Relaxed structures from a DFT study of these cases:
- an O vacancy near the interface of Al2O3 on Al0.25Ga0.75N(0001)
- an O vacancy with added 2 F near the interface of Al2O3 on Al0.25Ga0.75N(0001)

They can include metastable forms and reference structures, such as a clean host or a free molecule. Learned potentials proposed many of the starting structures, and made any amorphous part.

A periodic cell (Al71FGa56H4N75O79, net moment 1 μB), relaxed in r2SCAN:
286
Lattice="11.4785 0 0 -0.4415 11.47 0 -0.3357 -0.4538 23.5157" pbc="T T T"
N 3.502 0.913 0.032
N 5.58 3.196 0.047
N 2.535 4.019 0.099
N 10.954 4.807 0.082
N 7.848 5.514 0.08
N 0.794 10.102 0.086
N 0.356 1.696 0.198
N 8.724 2.416 0.162
N 4.723 6.314 0.238
N 6.926 8.606 0.189
N 6.538 0.182 0.321
N 1.739 7.098 0.28
N 10.044 7.852 0.324
N 3.945 9.346 0.261
N 9.107 10.935 0.335
Al 5.182 1.477 0.738
Ga 2.18 2.206 0.715
Ga 10.482 3.029 0.739
Ga 7.355 3.741 0.695
Ga 4.317 4.483 0.766
Ga 1.218 5.266 0.783
Ga 9.584 6.005 0.799
Ga 6.552 6.781 0.795
Ga 2.564 10.643 0.762
Ga 10.95 11.357 0.808
Al 8.284 0.737 0.886
Al 3.486 7.592 0.854
Ga 0.354 8.36 0.857
Ga 8.672 9.101 0.9
Al 5.668 9.851 0.856
N 5.177 1.407 2.678
N 2.154 2.184 2.695
N 10.519 2.985 2.7
N 7.402 3.74 2.696
N 4.318 4.5 2.727
N 1.242 5.315 2.745
N 6.533 6.81 2.749
N 3.4 7.572 2.739
N 5.666 9.906 2.745
N 2.555 10.684 2.722
N 8.244 0.698 2.765
N 9.62 6.021 2.759
N 0.395 8.316 2.797
N 8.729 9.101 2.818
N 10.948 11.387 2.752
Al 6.507 0.196 3.341
Al 3.446 0.948 3.331
Ga 5.643 3.206 3.322
Ga 2.548 3.988 3.338
Ga 4.758 6.294 3.348
Ga 3.874 9.378 3.342
Ga 0.367 1.714 3.351
Ga 8.743 2.489 3.357
Ga 10.957 4.757 3.377
Ga 7.844 5.513 3.364
Al 1.685 7.052 3.37
Ga 10.07 7.811 3.381
Ga 6.956 8.592 3.406
Ga 0.81 10.129 3.388
Ga 9.166 10.902 3.392
N 6.53 0.188 5.24
N 3.413 0.91 5.247
N 0.316 1.735 5.313
N 8.797 2.487 5.32
N 5.656 3.223 5.279
N 2.549 3.985 5.291
N 10.938 4.714 5.338
N 7.829 5.552 5.321
N 4.807 6.321 5.305
N 1.673 7.04 5.266
N 10.037 7.838 5.332
N 3.851 9.397 5.29
N 0.832 10.138 5.333
N 9.176 10.845 5.345
N 6.996 8.569 5.356
Ga 8.293 0.692 5.926
Ga 5.185 1.439 5.898
Ga 2.104 2.2 5.94
Ga 7.426 3.742 5.921
Ga 4.326 4.515 5.883
Ga 9.624 6.027 5.939
Al 6.541 6.812 5.909
Ga 3.439 7.59 5.902
Ga 0.351 8.334 5.918
Al 8.741 9.089 5.927
Ga 5.643 9.877 5.91
Al 2.561 10.642 5.908
Ga -0.085 -0.072 5.952
Al 10.516 2.975 5.961
Ga 1.229 5.262 5.95
N 5.177 1.451 7.848
N 4.28 4.497 7.82
N 6.55 6.805 7.798
N 3.45 7.631 7.848
N 8.762 9.094 7.822
N 2.588 10.613 7.801
N -0.053 -0.046 7.909
N 8.299 0.718 7.886
N 2.067 2.229 7.917
N 10.517 2.927 7.882
N 7.455 3.705 7.874
N 1.267 5.232 7.92
N 9.652 6.004 7.891
N 0.352 8.321 7.854
N 5.605 9.882 7.857
Ga 5.64 3.244 8.434
Ga 4.765 6.299 8.406
Ga 6.973 8.617 8.439
Ga 6.516 0.197 8.504
Ga 3.412 0.924 8.493
Al 0.338 1.69 8.539
Al 8.767 2.46 8.473
Al 2.582 3.974 8.472
Ga 7.864 5.527 8.474
Ga 1.688 7.067 8.483
Ga 10.076 7.799 8.514
Al 3.874 9.383 8.455
Ga 0.828 10.093 8.496
Ga 9.198 10.881 8.487
Ga 10.956 4.731 8.574
N 4.766 6.273 10.322
N 3.879 9.423 10.348
N 8.799 2.479 10.359
N 5.618 3.278 10.366
N 2.669 3.964 10.368
N 7.848 5.539 10.421
N 1.7 7.069 10.415
N 6.941 8.686 10.373
N 0.882 10.04 10.438
N 9.204 10.869 10.43
N 6.476 0.205 10.472
N 3.387 0.889 10.461
N 0.304 1.667 10.491
N 10.076 7.767 10.457
N 10.966 4.707 10.606
Ga 7.415 3.724 10.914
Ga 6.504 6.847 10.939
Ga 3.486 7.606 10.949
Ga 5.137 1.524 11.021
Ga 2.093 2.225 11.008
Al 4.383 4.558 10.992
Ga 1.355 5.252 10.995
Ga 8.745 9.093 11.01
Al 5.607 9.899 10.993
Ga 8.296 0.688 11.062
Al 10.479 2.923 11.088
Al 2.567 10.597 11.071
Ga -0.498 11.24 11.113
Ga 9.574 6.022 11.208
Ga 0.358 8.267 11.16
H 8.329 0.678 12.6
O 7.304 3.386 12.743
O 4.713 4.766 12.747
O 1.938 5.411 12.731
O 6.576 7.282 12.71
O 5.345 9.858 12.737
O 4.728 2.054 12.825
O 3.823 7.511 12.753
O 9.008 8.907 12.83
O -0.224 10.493 12.827
O 1.872 2.353 12.942
O 10.346 2.818 12.91
O 2.587 10.763 12.883
O 9.007 6.076 13.032
O 0.191 7.785 13.023
Al 5.645 3.444 13.618
Al 8.112 7.59 13.567
Al 3.687 5.987 13.691
Al 5.27 8.189 13.672
Al 8.667 2.841 13.776
Al 0.926 6.359 13.812
Al 4.153 10.642 13.81
Al 0.365 2.51 13.905
Al 10.542 9.097 13.943
Al 3.326 2.139 13.96
Al 1.064 11.07 14.044
O 0.127 0.855 14.47
O -0.268 5.359 14.624
O 8.564 1.277 14.666
O 6.902 8.495 14.748
O 5.374 0.416 14.798
Al 9.427 5.699 14.791
O 5.039 6.666 14.824
O 4.093 3.493 14.875
O 2.361 6.366 14.88
O 4.194 9.239 14.869
O 2.912 0.735 14.988
O 9.602 7.598 14.995
O 0.635 9.646 15.049
O 6.663 2.929 15.057
O 9.041 3.951 15.054
O 9.386 10.173 15.098
Al 10.037 0.42 15.219
Al 6.894 1.084 15.413
O 0.838 3.097 15.509
O 7.497 5.845 15.54
Al 7.909 9.523 15.828
Al 6.405 7.185 15.98
Al 7.455 4.141 16.173
Al -0.096 4.597 16.283
Al 4.331 0.783 16.363
O 7.102 10.98 16.352
Al 4.223 3.887 16.618
Al 2.222 6.483 16.601
Al 3.911 9.028 16.562
F 1.188 0.004 16.787
O 10.36 1.213 16.752
O 9.749 5.696 16.776
O 2.32 8.255 16.848
Al 0.891 9.544 16.827
Al 0.592 1.816 16.874
Al 9.623 7.511 16.925
O 5.999 1.351 17.009
O 7.94 8.169 16.979
O 0.676 5.934 17.103
O 3.615 2.291 17.224
O 5.858 4.404 17.213
O 5.201 7.908 17.183
O 3.224 5.209 17.347
O 10.777 8.863 17.336
O 3.841 10.672 17.279
O -0.28 3.359 17.585
O 8.454 3.707 17.638
Al 7.025 0.278 17.878
Al 9.548 2.358 17.91
O 8.41 1.051 18.524
O 1.31 1.646 18.602
Al 9.098 5.224 18.566
O 1.557 9.917 18.557
O 9.719 7.067 18.828
Al 5.051 7.595 18.934
Al 3.272 2.319 19.003
Al 5.89 4.558 19.032
Al 10.259 9.261 19.017
O 5.821 10.699 19.066
O 8.637 10.025 19.216
Al 3.993 10.568 19.208
Al 1.464 -0.011 19.305
O 2.146 3.736 19.347
Al 2.926 5.319 19.299
O 4.666 5.932 19.33
O 3.725 8.728 19.275
O -0.689 10.973 19.285
Al 0.305 3.2 19.357
O 1.692 6.629 19.369
O 3.387 0.554 19.504
O 10.342 2.099 19.508
O 10.649 4.796 19.546
Al 1.907 8.418 19.537
Al 9.732 0.4 19.563
O 4.837 3.202 19.565
O 7.524 5.116 19.567
Al -0.182 6.555 19.663
Al 7.053 9.631 19.721
O 6.48 8.023 19.788
O 0.07 8.427 19.97
O 1.556 -0.297 21.139
O 6.702 1.987 21.24
O 0.515 3.417 21.241
O 3.023 5.13 21.241
O 3.957 10.537 21.205
O 9.213 0.521 21.294
O 3.4 2.237 21.397
Al 5.241 2.879 21.446
O 10.821 6.292 21.447
O 2.018 8.614 21.363
O 8.901 3.781 21.488
O 5.789 4.701 21.464
Al 7.581 5.062 21.516
O 7.19 9.691 21.494
Al 3.192 0.398 21.587
Al 10.582 4.453 21.635
O 8.012 6.856 21.597
O 4.818 7.579 21.613
O 9.993 9.208 21.637
Al 2.221 3.598 21.71
Al 0.448 9.528 21.665
Al 8.321 2.055 21.78
Al 6.615 8.002 21.752
Al 4.475 5.841 21.894
Al 3.65 8.931 21.909
Al 9.632 7.457 22.009
Al 8.709 10.396 22.033
H 0.026 1.225 22.692
H 6.231 -0.285 22.81
H 1.373 6.671 22.774

A periodic cell (Al71FGa56H4N75O79, net moment 1 μB), relaxed in r2SCAN:
286
Lattice="11.4785 0 0 -0.4415 11.47 0 -0.3357 -0.4538 23.5157" pbc="T T T"
N 3.514 0.899 0.033
N 2.546 4.001 0.125
N 10.953 4.787 0.094
N 7.854 5.494 0.076
N 0.811 10.097 0.067
N 0.376 1.681 0.202
N 8.736 2.396 0.18
N 4.717 6.292 0.209
N 6.934 8.584 0.192
N 3.961 9.334 0.245
N 6.548 0.149 0.339
N 1.742 7.082 0.271
N 10.05 7.846 0.318
N 9.123 10.927 0.344
N 5.621 3.165 0.469
Ga 2.194 2.179 0.742
Al 5.169 1.363 0.825
Ga 10.502 3.002 0.754
Ga 7.454 3.746 0.775
Ga 4.278 4.522 0.83
Ga 1.215 5.257 0.796
Ga 9.592 6.009 0.804
Ga 6.551 6.764 0.793
Al 3.489 7.587 0.841
Ga 0.361 8.357 0.848
Ga 2.57 10.618 0.758
Ga 10.967 11.338 0.816
Al 8.293 0.712 0.906
Ga 8.679 9.091 0.903
Al 5.677 9.817 0.868
N 5.171 1.366 2.734
N 2.159 2.165 2.711
N 10.523 2.964 2.707
N 7.418 3.726 2.745
N 6.525 6.792 2.743
N 3.399 7.558 2.729
N 2.554 10.667 2.721
N 8.241 0.678 2.779
N 4.311 4.492 2.769
N 1.24 5.299 2.75
N 9.617 6.011 2.759
N 0.396 8.303 2.788
N 8.727 9.086 2.818
N 5.664 9.884 2.753
N 10.952 11.369 2.756
Al 6.514 0.162 3.377
Al 3.431 0.919 3.37
Ga 0.369 1.692 3.369
Ga 8.755 2.46 3.386
Ga 5.643 3.185 3.351
Ga 2.534 3.97 3.367
Ga 10.951 4.743 3.385
Ga 7.843 5.515 3.384
Ga 4.754 6.296 3.374
Al 1.682 7.042 3.374
Ga 10.073 7.804 3.386
Ga 6.956 8.575 3.415
Ga 3.869 9.363 3.355
Ga 0.81 10.11 3.402
Ga 9.17 10.883 3.404
N 6.522 0.168 5.265
N 3.399 0.888 5.273
N 0.313 1.716 5.321
N 8.789 2.467 5.332
N 5.645 3.205 5.298
N 2.539 3.967 5.308
N 10.926 4.698 5.339
N 7.81 5.543 5.324
N 4.793 6.312 5.318
N 1.661 7.028 5.268
N 10.031 7.833 5.332
N 3.835 9.384 5.3
N 0.825 10.121 5.344
N 9.171 10.832 5.35
N 6.984 8.557 5.358
Ga 8.286 0.67 5.946
Ga 5.172 1.418 5.925
Ga 7.418 3.728 5.931
Ga 4.317 4.502 5.901
Ga 9.608 6.02 5.928
Al 6.528 6.804 5.922
Ga 3.422 7.58 5.92
Ga 0.344 8.322 5.939
Al 8.728 9.08 5.936
Ga 5.626 9.857 5.934
Al 2.547 10.624 5.942
Ga 11.387 -0.09 5.972
Ga 2.096 2.181 5.97
Al 10.509 2.952 5.964
Ga 1.219 5.25 5.957
N 4.267 4.489 7.833
N 6.526 6.805 7.8
N 8.734 9.095 7.823
N 2.56 10.601 7.835
N -0.066 -0.058 7.923
N 8.28 0.699 7.894
N 5.154 1.435 7.869
N 2.059 2.214 7.94
N 10.502 2.898 7.868
N 7.442 3.695 7.875
N 1.248 5.215 7.92
N 9.614 6.002 7.859
N 3.425 7.622 7.86
N 0.339 8.31 7.88
N 5.569 9.869 7.873
Ga 5.629 3.23 8.441
Ga 4.748 6.3 8.414
Ga 6.498 0.181 8.52
Ga 3.394 0.905 8.546
Al 8.751 2.441 8.471
Al 2.57 3.962 8.486
Ga 10.905 4.718 8.516
Ga 7.835 5.525 8.475
Ga 1.674 7.045 8.498
Ga 10.041 7.79 8.494
Ga 6.946 8.614 8.457
Al 3.84 9.37 8.493
Ga 0.801 10.089 8.547
Ga 9.187 10.874 8.512
Al 0.328 1.676 8.559
N 8.782 2.459 10.35
N 4.745 6.282 10.321
N 5.614 3.269 10.367
N 2.654 3.972 10.387
N 7.8 5.545 10.416
N 1.682 7.018 10.45
N 10.024 7.761 10.42
N 6.9 8.694 10.384
N 3.822 9.403 10.383
N 6.457 0.195 10.476
N 3.37 0.868 10.525
N 0.301 1.667 10.502
N 10.872 4.7 10.483
N 0.833 10.037 10.5
N 9.193 10.871 10.45
Ga 7.418 3.72 10.905
Ga 1.236 5.2 10.894
Ga 5.137 1.515 11.036
Al 10.466 2.928 11.039
Al 4.388 4.562 10.969
Ga 6.47 6.86 10.967
Ga 3.468 7.584 10.992
Ga 8.71 9.092 10.997
Al 5.556 9.905 11.023
Ga 8.274 0.676 11.077
Ga 2.083 2.22 11.072
Ga 0.31 8.237 11.096
Ga -0.085 -0.212 11.208
Ga 9.531 6.024 11.181
Al 2.521 10.572 11.172
H 8.307 0.698 12.611
O 7.401 3.392 12.741
O 4.802 4.793 12.701
O 1.205 5 12.724
O 6.489 7.337 12.735
O 5.22 9.922 12.744
O 4.811 2.076 12.84
O 3.788 7.429 12.802
O 8.952 8.891 12.81
O 10.444 2.987 12.861
O 0.113 7.742 12.901
O 1.913 2.474 12.976
O 8.949 6.086 12.994
O -0.349 10.638 12.979
O 2.478 10.7 12.981
Al 5.763 3.444 13.588
Al 0.55 3.571 13.648
Al 8.037 7.594 13.568
Al 8.819 2.864 13.734
Al 5.203 8.312 13.716
Al 3.965 5.964 13.832
Al 0.843 6.396 13.766
Al 3.383 2.263 13.939
Al 10.447 9.042 13.924
Al 4.103 10.836 13.911
Al 1.029 10.847 14.242
O 8.756 1.308 14.624
O -0.345 5.373 14.602
O 2.372 6.175 14.691
O 5.763 0.288 14.829
O 4.14 3.718 14.778
Al 9.348 5.724 14.766
O 6.894 8.565 14.77
O 3.45 0.803 14.873
O 5.048 6.769 14.94
O 0.478 9.23 14.941
O 4.16 9.335 14.887
O 9.061 3.966 15.047
O 9.561 7.585 14.965
O 0.475 0.681 15.066
O 6.696 2.936 15.07
O 9.396 10.16 15.084
Al 10.18 0.385 15.25
Al 7.142 1.108 15.448
O 0.828 3.304 15.382
O 7.52 5.878 15.441
Al 7.943 9.547 15.852
Al 6.467 7.227 16
Al 7.534 4.17 16.132
F 1.815 10.679 16.12
Al 4.643 0.78 16.302
Al -0.127 4.719 16.318
Al 0.554 1.875 16.515
Al 4.365 3.934 16.529
Al 2.321 6.38 16.453
O 7.346 11.045 16.489
Al 3.983 9.085 16.582
Al 1 9.229 16.685
O 10.327 1.244 16.782
O 9.734 5.713 16.804
O 2.484 8.118 16.789
Al 9.658 7.509 16.894
O 6.225 1.414 17.042
O 3.85 2.31 17.026
O 0.745 6.05 16.979
O 7.977 8.162 16.981
O 5.956 4.534 17.127
O 5.292 7.982 17.221
O 3.29 5.148 17.301
O 10.826 8.823 17.317
O 4.087 10.716 17.349
O -0.214 3.387 17.542
O 8.492 3.713 17.651
Al 9.63 2.388 17.942
Al 7.179 0.329 17.964
O 1.542 1.335 17.992
Al 9.096 5.268 18.536
O 1.598 9.809 18.47
Al 3.128 2.191 18.607
O 8.493 1.156 18.705
Al 5.922 4.647 18.905
O 9.737 7.108 18.86
Al 5.083 7.625 18.938
Al 10.311 9.24 18.981
Al 1.548 -0.089 19.138
O 2.126 3.59 19.189
Al 2.945 5.236 19.212
O 8.709 10.043 19.247
Al 4.108 10.609 19.221
O 5.937 10.775 19.164
O -0.61 10.954 19.229
O 4.844 3.258 19.337
Al 0.29 3.372 19.321
O 4.681 5.953 19.3
O 3.777 8.76 19.319
O 1.71 6.572 19.39
O 3.424 0.605 19.495
O 10.585 2.067 19.49
O 10.643 4.83 19.513
Al 1.957 8.38 19.529
Al 9.856 0.413 19.59
O 7.522 5.136 19.563
Al -0.165 6.579 19.679
Al 7.127 9.631 19.74
O 6.513 8.035 19.811
O 0.112 8.426 19.984
Al 5.213 2.9 21.023
O 1.616 -0.297 21.062
O 3.071 5.035 21.15
O 0.582 3.528 21.216
O 4.006 10.562 21.207
O 9.265 0.545 21.315
O 6.62 1.992 21.382
O 2.056 8.606 21.358
O 3.557 2.272 21.502
O 8.908 3.746 21.467
O 5.775 4.62 21.465
Al 7.579 5.036 21.508
O 10.819 6.279 21.454
O 7.24 9.678 21.519
Al 3.235 0.414 21.561
O 8.017 6.828 21.609
O 4.839 7.549 21.612
O 10.025 9.209 21.646
Al 0.487 9.535 21.628
Al 10.593 4.454 21.674
Al 8.3 2.036 21.805
Al 2.275 3.57 21.757
Al 6.634 7.993 21.754
Al 4.477 5.807 21.853
Al 3.687 8.933 21.882
Al 9.637 7.46 22.001
Al 8.75 10.401 22.039
H 0.044 1.203 22.695
H 6.218 -0.306 22.828
H 1.365 6.657 22.766

A periodic cell (Al71FGa56H4N75O79, net moment 1 μB), relaxed in r2SCAN:
286
Lattice="11.4785 0 0 -0.4415 11.47 0 -0.3357 -0.4538 23.5157" pbc="T T T"
N 3.515 0.901 0.026
N 2.547 4.003 0.099
N 10.957 4.776 0.051
N 7.853 5.492 0.079
N 0.799 10.096 0.069
N 0.374 1.677 0.195
N 8.736 2.393 0.181
N 4.726 6.296 0.238
N 6.939 8.582 0.193
N 6.546 0.147 0.34
N 1.745 7.082 0.272
N 10.054 7.837 0.312
N 3.961 9.334 0.256
N 9.114 10.921 0.336
N 5.62 3.165 0.463
Ga 2.192 2.186 0.724
Ga 10.505 3.005 0.737
Al 5.169 1.363 0.82
Ga 7.454 3.744 0.773
Ga 4.271 4.519 0.825
Ga 1.21 5.253 0.771
Ga 9.604 5.993 0.783
Ga 6.561 6.763 0.803
Ga 0.361 8.351 0.844
Ga 2.565 10.62 0.752
Ga 10.957 11.339 0.807
Al 8.292 0.711 0.904
Al 3.489 7.586 0.852
Ga 8.684 9.083 0.899
Al 5.68 9.815 0.869
N 5.173 1.367 2.731
N 2.16 2.168 2.701
N 10.524 2.967 2.698
N 7.42 3.726 2.744
N 1.24 5.3 2.736
N 9.622 6.008 2.749
N 3.401 7.559 2.737
N 2.554 10.668 2.719
N 8.243 0.678 2.778
N 4.312 4.492 2.767
N 6.531 6.793 2.753
N 0.398 8.303 2.787
N 8.732 9.084 2.817
N 5.668 9.884 2.756
N 10.951 11.37 2.751
Ga 5.644 3.188 3.344
Al 6.516 0.164 3.373
Al 3.431 0.923 3.36
Ga 0.369 1.695 3.355
Ga 8.758 2.462 3.378
Ga 2.533 3.973 3.357
Ga 10.956 4.744 3.377
Ga 7.851 5.513 3.381
Ga 4.758 6.295 3.372
Al 1.683 7.039 3.369
Ga 10.077 7.799 3.379
Ga 6.962 8.576 3.416
Ga 3.871 9.365 3.354
Ga 0.81 10.11 3.394
Ga 9.172 10.883 3.399
N 6.526 0.171 5.262
N 3.402 0.893 5.267
N 0.314 1.72 5.312
N 8.79 2.47 5.328
N 5.647 3.211 5.293
N 2.541 3.974 5.302
N 10.93 4.702 5.336
N 7.818 5.544 5.326
N 4.798 6.314 5.321
N 1.667 7.03 5.267
N 10.037 7.832 5.329
N 3.841 9.385 5.302
N 0.828 10.122 5.339
N 9.175 10.833 5.349
N 6.993 8.558 5.363
Ga 8.291 0.674 5.94
Ga 5.176 1.424 5.913
Ga 7.42 3.731 5.928
Ga 4.319 4.505 5.898
Ga 9.614 6.023 5.93
Al 6.535 6.805 5.921
Ga 3.426 7.579 5.92
Ga 0.349 8.321 5.935
Al 8.739 9.08 5.934
Ga 5.634 9.86 5.929
Al 2.551 10.627 5.931
Ga -0.087 -0.086 5.962
Ga 2.096 2.189 5.954
Al 10.511 2.957 5.955
Ga 1.221 5.255 5.956
N 4.268 4.495 7.833
N 6.536 6.805 7.803
N 8.754 9.093 7.825
N 2.569 10.604 7.824
N -0.059 -0.053 7.916
N 8.286 0.705 7.891
N 5.161 1.444 7.859
N 2.057 2.228 7.925
N 10.5 2.906 7.861
N 7.441 3.699 7.876
N 1.251 5.225 7.925
N 9.622 6.009 7.867
N 3.431 7.622 7.868
N 0.348 8.31 7.88
N 5.586 9.872 7.872
Ga 5.627 3.237 8.443
Ga 4.758 6.3 8.417
Ga 6.966 8.615 8.449
Ga 6.502 0.192 8.511
Ga 3.394 0.92 8.512
Al 0.328 1.687 8.543
Al 8.751 2.448 8.469
Al 2.571 3.971 8.483
Ga 10.911 4.719 8.518
Ga 7.845 5.523 8.476
Ga 1.678 7.05 8.512
Ga 10.059 7.792 8.511
Al 3.855 9.376 8.476
Ga 0.808 10.09 8.531
Ga 9.193 10.878 8.502
N 8.775 2.469 10.35
N 4.766 6.282 10.332
N 5.599 3.277 10.375
N 2.649 3.983 10.388
N 7.816 5.537 10.421
N 6.938 8.695 10.378
N 3.852 9.415 10.369
N 9.202 10.879 10.441
N 6.457 0.208 10.473
N 3.362 0.892 10.475
N 0.294 1.683 10.483
N 10.879 4.698 10.487
N 1.692 7.026 10.48
N 10.058 7.76 10.451
N 0.848 10.043 10.485
Ga 7.402 3.717 10.915
Ga 1.236 5.2 10.912
Ga 5.114 1.52 11.029
Al 4.375 4.569 10.986
Ga 6.503 6.861 10.961
Ga 3.49 7.597 10.978
Ga 8.746 9.103 11.015
Al 5.595 9.904 10.986
Ga 8.28 0.685 11.065
Ga 2.074 2.231 11.056
Al 10.457 2.931 11.052
Ga 0.336 8.258 11.144
Al 2.543 10.601 11.106
Ga -0.07 -0.186 11.165
Ga 9.545 6.012 11.185
H 8.333 0.704 12.6
O 7.318 3.369 12.744
O 4.723 4.786 12.744
O 1.18 4.982 12.743
O 6.602 7.322 12.727
O 5.344 9.885 12.725
O 4.705 2.052 12.833
O 3.861 7.471 12.78
O 9.061 8.942 12.831
O 10.392 2.982 12.872
O -0.273 10.708 12.937
O 2.579 10.794 12.897
O 1.845 2.429 12.962
O 9.023 6.098 13.018
O 0.214 7.844 13.016
Al 5.661 3.41 13.607
Al 8.159 7.626 13.568
Al 8.743 2.844 13.732
Al 0.506 3.544 13.698
Al 5.324 8.265 13.692
Al 3.948 6.032 13.823
Al 0.82 6.372 13.788
Al 4.151 10.695 13.8
Al 3.282 2.184 13.966
Al 10.583 9.175 13.967
Al 1.057 11.184 14.157
O 8.62 1.291 14.64
O -0.349 5.313 14.616
O 2.369 6.233 14.693
O 5.454 0.41 14.789
O 4.089 3.575 14.815
Al 9.351 5.699 14.815
O 6.96 8.548 14.753
O 4.234 9.285 14.848
O 0.303 0.903 14.899
O 5.094 6.764 14.914
O 2.996 0.741 14.988
O 9.006 3.943 15.038
O 9.649 7.596 14.996
O 0.668 9.636 15.035
O 6.635 2.916 15.066
O 9.429 10.195 15.113
Al 10.095 0.447 15.241
Al 6.958 1.094 15.417
O 0.904 3.332 15.438
O 7.529 5.866 15.479
Al 7.971 9.547 15.854
Al 6.504 7.23 16.001
Al 7.477 4.149 16.121
Al 4.404 0.769 16.322
Al -0.105 4.712 16.35
O 7.169 11.002 16.385
Al 0.513 1.854 16.538
Al 2.271 6.471 16.46
Al 3.986 9.034 16.533
Al 4.251 3.915 16.55
O 10.291 1.196 16.82
O 9.73 5.684 16.805
O 2.412 8.234 16.753
Al 0.959 9.477 16.816
F 1.323 -0.19 16.947
Al 9.703 7.494 16.917
O 6.037 1.347 17.015
O 0.699 6.106 16.969
O 8.005 8.161 16.975
O 3.663 2.302 17.09
O 5.881 4.478 17.109
O 5.291 7.967 17.205
O 3.253 5.225 17.277
O 3.873 10.667 17.267
O 10.832 8.847 17.355
O -0.291 3.365 17.519
O 8.419 3.699 17.64
Al 7.045 0.278 17.901
Al 9.535 2.366 17.932
O 1.342 1.651 18.458
Al 9.1 5.226 18.539
O 8.377 1.085 18.624
O 1.667 9.841 18.626
Al 3.157 2.281 18.78
Al 5.918 4.613 18.885
O 9.739 7.081 18.852
Al 5.09 7.599 18.93
Al 10.266 9.228 19.023
O 5.811 10.689 19.071
Al 1.474 -0.033 19.175
Al 2.939 5.319 19.227
O 8.644 10.025 19.224
Al 3.954 10.541 19.176
Al 0.343 3.162 19.268
O 4.86 3.214 19.349
O 2.175 3.728 19.266
O 4.692 5.927 19.287
O 3.76 8.681 19.322
O -0.67 10.944 19.283
O 1.687 6.595 19.382
O 3.41 0.603 19.473
O 10.39 2.085 19.499
O 10.655 4.777 19.522
Al 9.757 0.393 19.558
O 7.508 5.117 19.558
Al 1.937 8.366 19.593
Al -0.174 6.545 19.674
Al 7.054 9.636 19.729
O 6.513 8.013 19.805
O 0.087 8.417 20.006
Al 5.215 2.893 21.05
O 1.583 -0.28 21.093
O 0.568 3.404 21.195
O 3.051 5.101 21.198
O 3.952 10.534 21.183
O 9.197 0.521 21.296
O 6.603 1.968 21.408
O 10.815 6.253 21.443
O 2.034 8.59 21.402
O 3.535 2.275 21.461
O 8.88 3.736 21.465
O 5.762 4.611 21.481
Al 7.569 5.03 21.51
O 7.183 9.687 21.508
Al 3.214 0.405 21.554
Al 10.593 4.406 21.578
O 8.011 6.82 21.606
O 4.838 7.543 21.624
O 9.983 9.197 21.635
Al 0.464 9.543 21.634
Al 2.257 3.59 21.711
Al 8.289 2.028 21.805
Al 6.629 7.985 21.75
Al 4.479 5.809 21.893
Al 3.675 8.92 21.894
Al 9.638 7.438 21.994
Al 8.709 10.387 22.031
H 0.049 1.204 22.688
H 6.22 -0.307 22.829
H 1.38 6.665 22.767
